Relaxed surfaces of NdCs2Cl5 (Pnma)

Miller indices refer to the conventional cell with roughly a = 9.7 Å, b = 7.7 Å, c = 15.5 Å. A slab's termination, or an adsorbate's site, needn't be the most stable one. Unless it was free, the lattice is the bulk crystal's, which may come from another functional.

A (001) slab (20 Cl, 8 Cs and 4 Nd atoms), relaxed in r2SCAN+rVV10:
32
Lattice="7.5734 0 0 0 9.4986 0 0 0 30.3299" pbc="T T F"
Cl 1.893 4.836 8.206
Cs 5.68 5.276 8.379
Cl 3.873 8.128 9.539
Cl 7.487 8.128 9.539
Cl 5.68 2.086 9.771
Cs 1.893 1.651 10.063
Nd 1.893 6.546 10.314
Cl 3.796 4.758 11.378
Cl 7.564 4.758 11.378
Nd 5.68 2.883 12.353
Cs 5.68 7.791 12.681
Cl 1.893 7.472 12.879
Cl 0.134 1.359 13.145
Cl 3.652 1.359 13.145
Cs 1.893 4.411 14.517
Cl 5.68 4.543 14.491
Cs 1.893 9.16 15.813
Cl 5.68 9.292 15.839
Cl 0.134 6.108 17.185
Cl 3.652 6.108 17.185
Cl 1.893 2.723 17.451
Cs 5.68 3.042 17.649
Nd 5.68 7.632 17.977
Cl 3.796 0.009 18.951
Cl 7.564 0.009 18.951
Nd 1.893 1.797 20.016
Cs 1.893 6.4 20.266
Cl 5.68 6.836 20.559
Cl 3.873 3.379 20.791
Cl 7.487 3.379 20.791
Cs 5.68 0.527 21.951
Cl 1.893 0.086 22.124

A (101) slab (40 Cl, 16 Cs and 8 Nd atoms), relaxed in r2SCAN+rVV10:
64
Lattice="7.5734 0 0 0 17.9741 0 0 0 32.0605" pbc="T T F"
Cl 0.18 17.466 8.337
Cl 3.607 17.466 8.337
Cl 5.68 8.593 8.867
Cs 1.893 8.252 9.027
Cs 1.893 2.307 9.816
Nd 5.68 17.715 9.916
Cl 5.68 2.409 10.13
Cl 1.893 11.686 10.234
Cl 0.19 5.533 10.446
Cl 3.596 5.533 10.446
Cs 1.893 15.284 10.52
Cs 5.68 11.68 10.564
Cl 5.68 15.027 10.653
Nd 5.68 7.012 11.092
Cl 0 8.987 11.992
Cl 3.787 8.987 11.992
Cl 3.806 17.872 12.095
Cl 7.555 17.872 12.095
Nd 1.893 10.876 12.855
Cl 1.893 2.801 13.238
Cs 1.893 6.15 13.606
Cl 3.902 12.435 13.613
Cl 7.458 12.435 13.613
Cs 5.68 2.806 13.669
Cl 5.68 6.408 13.717
Cl 1.893 15.504 14.149
Cs 5.68 15.569 14.078
Nd 1.893 0.243 14.15
Cl 1.893 9.472 15.177
Cs 5.68 9.741 15.3
Cl 3.927 0.504 15.842
Cl 7.433 0.504 15.842
Cl 0.14 4.516 16.219
Cl 3.647 4.516 16.219
Cs 1.893 13.253 16.76
Cl 5.68 13.522 16.883
Nd 5.68 4.777 17.91
Cl 5.68 7.49 17.912
Cs 1.893 7.424 17.983
Cl 1.893 16.585 18.343
Cs 1.893 2.213 18.391
Cl 0.115 10.559 18.448
Cl 3.672 10.559 18.448
Cs 5.68 16.844 18.454
Cl 5.68 2.219 18.822
Nd 5.68 12.118 19.206
Cl 0.019 5.122 19.965
Cl 3.768 5.122 19.965
Cl 0 14.007 20.068
Cl 3.786 14.007 20.068
Nd 1.893 15.981 20.969
Cl 1.893 7.966 21.408
Cs 5.68 7.71 21.541
Cs 1.893 11.314 21.497
Cl 3.977 17.461 21.614
Cl 7.383 17.461 21.614
Cl 5.68 11.308 21.827
Cl 1.893 2.61 21.93
Nd 1.893 5.278 22.145
Cs 5.68 2.712 22.245
Cs 5.68 14.742 23.034
Cl 1.893 14.401 23.194
Cl 3.967 5.528 23.724
Cl 7.393 5.528 23.724

A (100) slab (40 Cl, 16 Cs and 8 Nd atoms), relaxed in r2SCAN+rVV10 with the first 42 atoms held:
64
Lattice="7.5734 0 0 0 15.2593 0 0 0 37.3495" pbc="T T F"
Cl 0.131 5.822 12.939
Cl 3.656 5.822 12.939
Cs 1.893 8.943 13.238
Nd 1.893 14.225 13.375
Cl 5.68 9.16 13.557
Cl 1.893 1.53 14.294
Nd 5.68 6.595 14.476
Cs 5.68 1.313 14.613
Cl 3.918 13.452 14.912
Cl 7.442 13.452 14.912
Cs 1.893 4.47 15.981
Cl 5.68 4.478 16.142
Cl 0 7.63 16.3
Cl 3.787 7.63 16.3
Cl 1.893 10.781 16.458
Cs 5.68 10.79 16.619
Cl 0.131 1.807 17.689
Cl 3.656 1.807 17.689
Cs 1.893 13.946 17.987
Nd 1.893 8.664 18.124
Cl 5.68 13.729 18.306
Cl 1.893 6.1 19.043
Nd 5.68 1.035 19.225
Cs 5.68 6.316 19.362
Cl 3.918 9.437 19.661
Cl 7.442 9.437 19.661
Cs 1.893 3.16 20.73
Cl 5.68 3.152 20.891
Cl 0 0 21.049
Cl 3.787 0 21.049
Cl 1.893 12.108 21.208
Cs 5.68 12.099 21.369
Cl 0.131 5.822 22.438
Cl 3.656 5.822 22.438
Cs 1.893 8.943 22.737
Nd 1.893 14.225 22.873
Cl 5.68 9.16 23.056
Cl 1.893 1.53 23.792
Nd 5.68 6.595 23.975
Cs 5.68 1.313 24.111
Cl 3.918 13.452 24.41
Cl 7.442 13.452 24.41
Cl 0.172 1.899 8.312
Cl 3.615 1.899 8.312
Cs 1.893 14.187 8.663
Cl 5.68 13.741 8.817
Nd 5.68 1.087 9.705
Cs 1.893 3.27 11.157
Cl 5.68 3.019 11.561
Cl 0.011 15.19 11.555
Cl 3.776 15.19 11.555
Cl 1.893 12.014 11.717
Cs 5.68 12.262 11.96
Cs 1.893 4.632 25.39
Cl 5.68 4.385 25.632
Cl 3.797 7.561 25.795
Cl 7.563 7.561 25.795
Cl 1.893 10.648 25.789
Cs 5.68 10.899 26.192
Nd 1.893 8.716 27.644
Cl 1.893 6.111 28.532
Cs 5.68 6.557 28.686
Cl 3.959 9.529 29.038
Cl 7.401 9.529 29.038

A (102) slab (40 Cl, 16 Cs and 8 Nd atoms), relaxed in r2SCAN+rVV10 with the first 33 atoms held:
64
Lattice="7.5734 0 0 0 24.3667 0 0 0 31.7577" pbc="T T F"
Cs 5.68 3.21 12.598
Nd 1.893 0.774 13.653
Cl 0.131 12.134 13.982
Cl 3.656 12.134 13.982
Cl 0.131 5.917 14.138
Cl 3.656 5.917 14.138
Nd 5.68 13.816 14.342
Cl 1.893 22.516 14.26
Cs 5.68 22.637 14.367
Cl 0 15.886 14.678
Cl 3.787 15.886 14.678
Cs 1.893 9.135 14.988
Nd 1.893 17.956 15.014
Cl 5.68 9.256 15.096
Cl 3.918 1.488 15.217
Cl 7.442 1.488 15.217
Cl 3.918 19.638 15.374
Cl 7.442 19.638 15.374
Nd 5.68 6.631 15.703
Cs 1.893 4.196 16.758
Cs 1.893 13.658 16.942
Cl 5.68 13.789 17.036
Cl 5.68 4.309 17.127
Cl 1.893 17.067 17.589
Cs 5.68 17.451 17.619
Cl 0 7.405 17.652
Cl 3.787 7.405 17.652
Cs 1.893 21.727 17.685
Cl 5.68 22.111 17.716
Cl 1.893 10.502 18.177
Cl 1.893 1.022 18.268
Cs 5.68 1.153 18.363
Cs 5.68 10.615 18.546
Cl 0.166 22.866 8.24
Cl 3.621 22.866 8.24
Cs 1.893 1.449 9.036
Cl 5.68 1.825 9.195
Nd 5.68 23.54 9.722
Cs 1.893 21.341 10.891
Cl 5.68 21.143 11.15
Cl 3.808 24.262 11.741
Cl 7.552 24.262 11.741
Cl 5.68 14.741 11.773
Cs 1.893 14.355 11.966
Cl 1.893 2.985 12.115
Cl 1.893 17.999 12.267
Cs 5.68 18.121 12.594
Nd 1.893 8.129 19.651
Cl 0.072 19.486 19.893
Cl 3.715 19.486 19.893
Cl 1.893 5.496 20.154
Nd 5.68 21.226 20.282
Cs 5.68 5.773 20.39
Cl 0.038 23.259 20.595
Cl 3.749 23.259 20.595
Nd 1.893 1.07 20.967
Cl 3.95 8.883 21.106
Cl 7.41 8.883 21.106
Cl 3.999 2.615 21.285
Cl 7.361 2.615 21.285
Cs 1.893 20.98 22.582
Cl 5.68 21.2 23.003
Cs 5.68 0.356 23.302
Cl 1.893 0.025 23.503

A (201) slab (60 Cl, 24 Cs and 12 Nd atoms), relaxed in r2SCAN+rVV10 with the first 67 atoms held:
96
Lattice="7.5734 0 0 0 31.9626 0 0 0 34.7769" pbc="T T F"
Cl 0.131 18.12 12.725
Cl 3.656 18.12 12.725
Nd 5.68 7.166 12.769
Cl 1.893 29.001 13.024
Cs 5.68 29.04 13.18
Cl 1.893 11.752 13.418
Cs 5.68 11.809 13.569
Cs 1.893 15.229 13.937
Nd 1.893 31.517 13.985
Cl 1.893 2.276 14.101
Cl 0 8.696 14.203
Cl 3.787 8.696 14.203
Cl 5.68 15.117 14.306
Nd 5.68 17.839 14.422
Cs 5.68 2.164 14.47
Cs 1.893 5.584 14.838
Cl 5.68 5.64 14.989
Cs 1.893 20.315 15.227
Cl 5.68 20.355 15.383
Cs 1.893 26.433 15.424
Nd 1.893 10.226 15.638
Cl 5.68 26.735 15.664
Cl 3.918 31.236 15.682
Cl 7.442 31.236 15.682
Cl 0.131 23.365 16.066
Cl 3.656 23.365 16.066
Cl 0 17.393 16.471
Cl 3.787 17.393 16.471
Cl 3.918 11.421 16.875
Cl 7.442 11.421 16.875
Cl 0.131 3.55 17.259
Cl 3.656 3.55 17.259
Cl 1.893 8.051 17.277
Nd 5.68 24.559 17.304
Cs 5.68 8.352 17.517
Cl 1.893 14.431 17.558
Cs 5.68 14.47 17.715
Cl 1.893 29.145 17.953
Cs 5.68 29.201 18.104
Cs 1.893 0.659 18.472
Nd 1.893 16.947 18.52
Cl 1.893 19.669 18.635
Cl 0 26.089 18.738
Cl 3.787 26.089 18.738
Cl 5.68 0.547 18.841
Nd 5.68 3.269 18.957
Cs 5.68 19.557 19.004
Cs 1.893 22.977 19.372
Cl 5.68 23.033 19.524
Cs 1.893 5.745 19.762
Cl 5.68 5.785 19.918
Cs 1.893 11.863 19.959
Cl 5.68 12.165 20.199
Cl 3.918 16.666 20.217
Cl 7.442 16.666 20.217
Nd 1.893 27.619 20.172
Cl 0.131 8.795 20.601
Cl 3.656 8.795 20.601
Cl 0 2.823 21.006
Cl 3.787 2.823 21.006
Cl 3.918 28.814 21.41
Cl 7.442 28.814 21.41
Nd 5.68 9.989 21.839
Cl 1.893 25.443 21.812
Cs 5.68 25.745 22.052
Cl 1.893 31.823 22.093
Cs 5.68 31.863 22.25
Cl 0.169 0.865 8.289
Cl 3.618 0.865 8.289
Cs 1.893 30.113 9.479
Cl 5.68 29.695 9.762
Nd 5.68 0.492 9.869
Cs 1.893 2.993 10.604
Cl 5.68 2.909 11.039
Cs 1.893 8.948 11.12
Cl 5.68 9.375 11.129
Cl 0.186 6.007 11.613
Cl 3.6 6.007 11.613
Cl 3.797 31.886 11.967
Cl 7.563 31.886 11.967
Cl 1.893 14.405 22.372
Cs 5.68 14.728 22.69
Nd 1.893 2.332 23.122
Cl 1.893 5.13 23.205
Cl 3.793 11.456 23.285
Cl 7.567 11.456 23.285
Cs 5.68 4.798 23.387
Cs 1.893 8.493 23.789
Cl 5.68 8.336 24.032
Cl 3.966 2.052 24.693
Cl 7.394 2.052 24.693
Nd 1.893 13.095 24.716
Cl 3.961 14.288 25.805
Cl 7.399 14.288 25.805
Cl 1.893 10.883 26.342
Cs 5.68 11.317 26.33
